Relaxed surfaces of ZnMn2S4 (Fd-3m)

Miller indices refer to the conventional cell with roughly a = 10.1 Å. A slab's termination, or an adsorbate's site, needn't be the most stable one. Unless it was free, the lattice is the bulk crystal's, which may come from another functional.

A (100) slab (12 Mn, 24 S and 6 Zn atoms, net moment 48 μB), relaxed in r2SCAN with the first 14 atoms held:
42
Lattice="7.1514 0 0 0 7.1514 0 0 0 28.2664" pbc="T T F"
S 5.364 1.675 12.197
S 5.364 5.477 12.197
Mn 0 0 12.277
Mn 3.576 0 12.277
S 1.788 1.675 12.357
S 1.788 5.477 12.357
Zn 5.364 3.576 13.541
S 0.113 0 14.725
S 3.462 0 14.725
Mn 1.788 1.788 14.805
Mn 1.788 5.364 14.805
S 0.113 3.576 14.885
S 3.462 3.576 14.885
Zn 5.364 0 16.07
S 1.788 2.008 7.105
S 1.788 5.144 7.105
S 5.364 2.012 7.406
S 5.364 5.14 7.406
Mn 0.039 3.576 7.473
Mn 3.537 3.576 7.473
Zn 1.788 0 8.33
Mn 5.364 1.785 9.749
Mn 5.364 5.366 9.749
S 3.7 0 9.806
S 7.027 0 9.806
S 3.744 3.576 9.886
S 6.983 3.576 9.886
Zn 1.788 3.576 11.092
Mn 3.673 3.576 17.321
Mn 7.054 3.576 17.321
S 5.364 1.879 17.483
S 5.364 5.272 17.483
S 1.788 1.949 17.603
S 1.788 5.202 17.603
Zn 1.788 0 18.969
Zn 1.788 3.576 19.483
Mn 5.364 1.725 19.958
Mn 5.364 5.427 19.958
S 3.779 0 20.284
S 6.948 0 20.284
S 3.865 3.576 20.379
S 6.862 3.576 20.379

A (311) slab (16 Mn, 32 S and 8 Zn atoms, net moment 64 μB), relaxed in r2SCAN with the first 22 atoms held:
56
Lattice="7.1514 0 0 -3.5757 11.8593 0 0 0 26.4775" pbc="T T F"
Mn 1.788 2.695 11.024
Mn 0 8.625 11.024
Mn 3.576 8.625 11.024
Zn 5.364 0.539 11.405
S -1.788 10.174 11.666
S 1.788 10.105 11.811
S 0.113 4.278 11.859
S 3.462 4.278 11.859
Mn 1.788 5.93 12.549
S 0.113 7.581 13.239
S 3.462 7.581 13.239
S 1.788 1.754 13.287
S 5.364 1.685 13.432
Zn -1.788 11.32 13.692
Mn 0 3.234 14.074
Mn 3.576 3.234 14.074
Mn 1.788 9.164 14.074
Zn -1.788 7.008 14.455
S 1.788 4.783 14.715
S 5.364 4.715 14.86
S 0.113 10.747 14.908
S 3.462 10.747 14.908
S 3.694 6.714 6.85
S 5.331 0.932 7.016
S 1.78 0.76 7.417
Mn -0.055 2.157 8.086
Mn 3.604 2.164 8.084
Mn -2.115 8.076 8.051
Zn 1.648 10.83 8.103
S 5.359 3.709 8.467
Zn 2.53 5.879 8.499
S 1.827 3.668 8.694
S -0.216 9.68 8.71
S 3.597 9.867 8.825
Mn -1.799 11.377 9.481
S 0.144 1.1 10.295
S 3.443 1.062 10.284
S -1.767 7.106 10.257
S 1.828 7.049 10.364
Zn 5.376 4.748 10.554
Mn 5.356 0.478 15.646
S -0.141 2.121 16.333
S 1.797 8.196 16.338
S 3.73 2.164 16.356
S -1.864 8.239 16.444
Zn 1.948 5.803 16.872
Zn 1.808 1.103 16.975
Mn 5.452 3.854 17.149
Mn 3.517 9.744 17.08
Mn -0.025 9.638 17.159
S 1.75 11.111 17.774
S -1.829 10.99 18.041
S 3.919 5.375 18.111
S 0.106 5.037 18.169
Mn -1.364 6.784 18.197
S -0.03 8.348 19.056

A (311) slab (16 Mn, 32 S and 8 Zn atoms, net moment 64 μB), relaxed in r2SCAN with the first 23 atoms held:
56
Lattice="7.1514 0 0 -3.5757 11.8593 0 0 0 25.7876" pbc="T T F"
S 0.113 1.112 10.879
S 3.462 1.112 10.879
S -1.788 7.144 10.928
S 1.788 7.076 11.073
Zn 5.364 4.852 11.333
Mn 1.788 2.695 11.714
Mn 0 8.625 11.714
Mn 3.576 8.625 11.714
Zn 5.364 0.539 12.095
S -1.788 10.174 12.356
S 0.113 4.278 12.549
S 3.462 4.278 12.549
S 1.788 10.105 12.501
Mn 1.788 5.93 13.239
S 0.113 7.581 13.929
S 3.462 7.581 13.929
S 1.788 1.754 13.977
S 5.364 1.685 14.122
Zn -1.788 11.32 14.382
Mn 0 3.234 14.763
Mn 3.576 3.234 14.763
Mn 1.788 9.164 14.763
Zn -1.788 7.008 15.145
S 5.364 0.947 7.634
S -0.046 6.874 7.579
S 3.622 6.874 7.579
Mn 5.364 5.399 7.726
S 1.788 0.761 7.98
Mn -1.788 8.169 8.633
Mn 0.03 2.154 8.681
Mn 3.546 2.154 8.681
Zn 1.788 10.841 8.728
Zn 1.788 6.17 8.875
S 5.364 3.645 9.249
S 1.788 3.734 9.217
S -0.131 9.801 9.446
S 3.707 9.801 9.446
Mn -1.788 11.41 10.146
S 1.788 4.703 15.428
S 0.159 10.804 15.445
S 3.417 10.804 15.445
S 5.364 4.698 15.534
Mn 5.364 0.492 16.309
S -0.165 2.135 17.022
S 3.741 2.135 17.022
S 1.788 8.235 16.951
S -1.788 8.146 17.219
Mn -0.024 9.675 17.606
Mn 3.6 9.675 17.606
Zn 1.788 1.098 17.662
Zn 1.788 5.048 17.741
Mn 5.364 3.904 17.817
S 1.788 11.083 18.33
S -1.788 10.93 18.627
S -0.179 5.123 18.77
S 3.755 5.123 18.77

A (211) slab (20 Mn, 40 S and 10 Zn atoms, net moment 80 μB), relaxed in r2SCAN with the first 22 atoms held:
70
Lattice="7.1514 0 0 0 17.5173 0 0 0 24.6022" pbc="T T F"
S 5.364 4.333 11.138
Mn 1.788 0 11.269
S 1.788 4.241 11.269
Zn 1.788 6.569 11.269
Mn 5.364 8.759 11.269
Zn 1.788 10.948 11.269
S 1.788 13.277 11.269
S 5.364 13.184 11.4
S 0.113 1.506 12.236
S 3.462 1.506 12.236
Mn 0 14.598 12.301
Mn 3.576 14.598 12.301
S 3.689 10.172 12.367
S 7.038 10.172 12.367
S 1.788 16.011 13.202
Zn 5.364 0.73 13.333
Mn 1.788 2.92 13.333
Zn 5.364 5.109 13.333
S 5.364 7.438 13.333
Mn 5.364 11.678 13.333
S 5.364 15.919 13.333
S 1.788 7.345 13.464
S 1.788 7.631 7.054
S 5.364 7.326 7.354
Mn 1.788 12.001 7.829
S 0.045 13.486 7.926
S 3.53 13.486 7.926
Zn 1.788 5.594 8.035
S 3.681 4.397 8.319
S 7.047 4.397 8.319
Mn 3.606 8.639 8.252
Mn 7.121 8.639 8.252
S 1.788 10.023 9.043
S 5.364 10.135 8.98
Zn 5.364 12.572 9.083
S 5.364 1.731 9.205
Mn 5.364 5.794 9.21
Mn 1.788 14.598 9.158
S 1.788 1.547 9.421
Zn 5.364 17.133 9.84
Mn 0.01 2.942 10.213
Mn 3.566 2.942 10.213
S 0.162 16.077 10.238
S 3.414 16.077 10.238
S 3.743 7.257 10.267
S 6.984 7.257 10.267
S 0.11 4.318 14.342
S 3.466 4.318 14.342
Mn 3.61 8.726 14.377
Mn 7.117 8.726 14.377
S 3.784 13.191 14.426
S 6.943 13.191 14.426
Zn 1.788 12.29 14.924
S 5.364 10.128 15.193
S 1.788 1.454 15.389
Mn 1.788 5.685 15.471
S 1.788 10.069 15.503
Mn 5.364 14.835 15.473
Zn 1.788 16.445 15.521
S 5.364 1.367 15.588
Mn 3.598 2.777 16.277
Mn 7.13 2.777 16.277
S 0.024 7.137 16.494
S 3.551 7.137 16.494
S 3.71 15.859 16.587
S 7.017 15.859 16.587
Zn 5.364 5.845 16.976
S 1.788 4.001 17.248
Mn 1.788 8.462 17.208
S 5.364 3.724 17.606

A (111) slab (16 Mn, 32 S and 8 Zn atoms, net moment 64 μB), relaxed in r2SCAN:
56
Lattice="7.1514 0 0 0 12.3866 0 0 0 25.9582" pbc="T T F"
Mn 5.364 3.056 7.404
S 3.636 4.092 8.527
S 7.091 4.092 8.527
Zn 1.788 5.317 8.536
S 5.364 1.091 8.624
S 1.788 7.491 8.638
S 0.168 10.24 8.698
S 3.407 10.24 8.698
S 1.788 0.978 8.818
S 5.364 7.313 8.768
Zn 5.364 11.236 8.823
Mn 5.364 5.24 10.01
Mn 0.003 8.279 10.018
Mn 3.572 8.279 10.018
Mn 0.055 2.036 10.072
Mn 3.521 2.036 10.072
Mn 1.788 11.341 10.063
S 5.364 3.099 11.294
S 1.788 9.295 11.347
S 1.788 3.007 11.55
S 3.653 6.331 11.474
S 7.074 6.331 11.474
S 5.364 9.134 11.451
S 0.142 12.381 11.533
S 3.434 12.381 11.533
Zn 1.788 5.215 12.344
Zn 5.364 11.314 12.291
Mn 1.788 1.047 12.994
Mn 5.364 7.211 12.964
Zn 5.364 3.043 13.614
Zn 1.788 9.33 13.667
S 5.364 5.251 14.408
S 3.718 8.263 14.425
S 7.009 8.263 14.425
S 0.077 1.927 14.484
S 3.498 1.927 14.484
S 1.788 11.51 14.507
S 5.364 11.349 14.612
S 1.788 5.159 14.665
Mn 1.788 3.018 15.948
Mn 3.631 6.222 15.886
Mn 7.097 6.222 15.886
Mn 5.364 9.303 15.896
Mn 3.579 12.365 15.94
Mn 7.148 12.365 15.94
S 5.364 7.28 17.14
Zn 1.788 9.408 17.135
S 1.788 0.945 17.19
S 5.364 0.767 17.32
S 1.788 7.166 17.335
S 3.744 10.404 17.26
S 6.983 10.404 17.26
Zn 5.364 2.941 17.422
S 0.06 4.166 17.431
S 3.515 4.166 17.431
Mn 1.788 5.202 18.554

A (110) slab (12 Mn, 24 S and 6 Zn atoms, net moment 48 μB), relaxed in r2SCAN with the first 14 atoms held:
42
Lattice="7.1514 0 0 0 10.1136 0 0 0 23.3326" pbc="T T F"
S 5.364 0.08 10.716
S 1.788 10.034 10.716
Mn 5.364 2.528 10.829
Mn 1.788 7.585 10.829
S 5.364 4.977 10.942
S 1.788 5.137 10.942
Zn 1.788 1.264 12.617
S 3.689 2.609 12.617
S 7.038 2.609 12.617
Mn 0 5.057 12.617
Mn 3.576 5.057 12.617
S 0.113 7.505 12.617
S 3.462 7.505 12.617
Zn 5.364 8.849 12.617
S 5.364 4.719 7.072
S 1.788 5.394 7.072
S 5.364 0.274 7.43
S 1.788 9.84 7.43
Mn 5.364 2.598 7.661
Mn 1.788 7.516 7.661
Zn 1.788 4.043 8.872
Zn 5.364 6.07 8.872
Mn 0 0 9.024
Mn 3.576 0 9.024
S 0.014 2.482 9.102
S 3.562 2.482 9.102
S 3.59 7.632 9.102
S 7.137 7.632 9.102
S 5.364 5.037 14.283
S 1.788 5.077 14.283
S 5.364 0.12 14.389
S 1.788 9.994 14.389
Mn 5.364 2.544 14.552
Mn 1.788 7.57 14.552
Zn 1.788 3.168 15.57
Zn 5.364 6.946 15.57
Mn 0 0 15.93
Mn 3.576 0 15.93
S 3.727 2.333 16.322
S 7 2.333 16.322
S 0.152 7.781 16.322
S 3.424 7.781 16.322
